Relaxed point defects in Ta16Ni3Si4 (P422)

Each is one defect in a periodic cell, named by the atoms that it adds and removes. Nearby atoms may have rearranged, and its site needn't be the most stable one. Unless it was free, the lattice is the bulk crystal's, which may come from another functional.

One interstitial He atom (HeNi3Si4Ta16), relaxed in r2SCAN with the lattice free:
24
Lattice="6.1781 0.0003 -0.0106 0.0006 6.128 -0.0004 -0.017 -0.0008 9.9411" pbc="T T T"
Ta 2.096 1.088 1.112
Ta 5.164 2.243 1.149
Ta 0.898 4.317 1.066
Ta 4.162 5.374 1.085
Si 3.038 3.264 2.302
Ni 6.173 0.173 2.367
Ta 4.09 1.132 3.554
Ta 0.945 2.216 3.59
Ta 5.205 4.233 3.566
Ta 2.051 5.36 3.596
Ni 6.161 0.171 4.804
Si 3.071 3.237 4.808
Ta 5.197 2.216 6.027
Ta 4.093 5.36 6.02
Ta 2.054 1.133 6.063
Ta 0.938 4.233 6.052
Ni 6.147 0.174 7.242
Si 3.106 3.266 7.315
Ta 4.044 1.088 8.501
Ta 0.981 2.242 8.467
Ta 1.977 5.378 8.536
Ta 5.246 4.316 8.552
He 6.127 1.076 9.78
Si 3.063 3.256 9.779
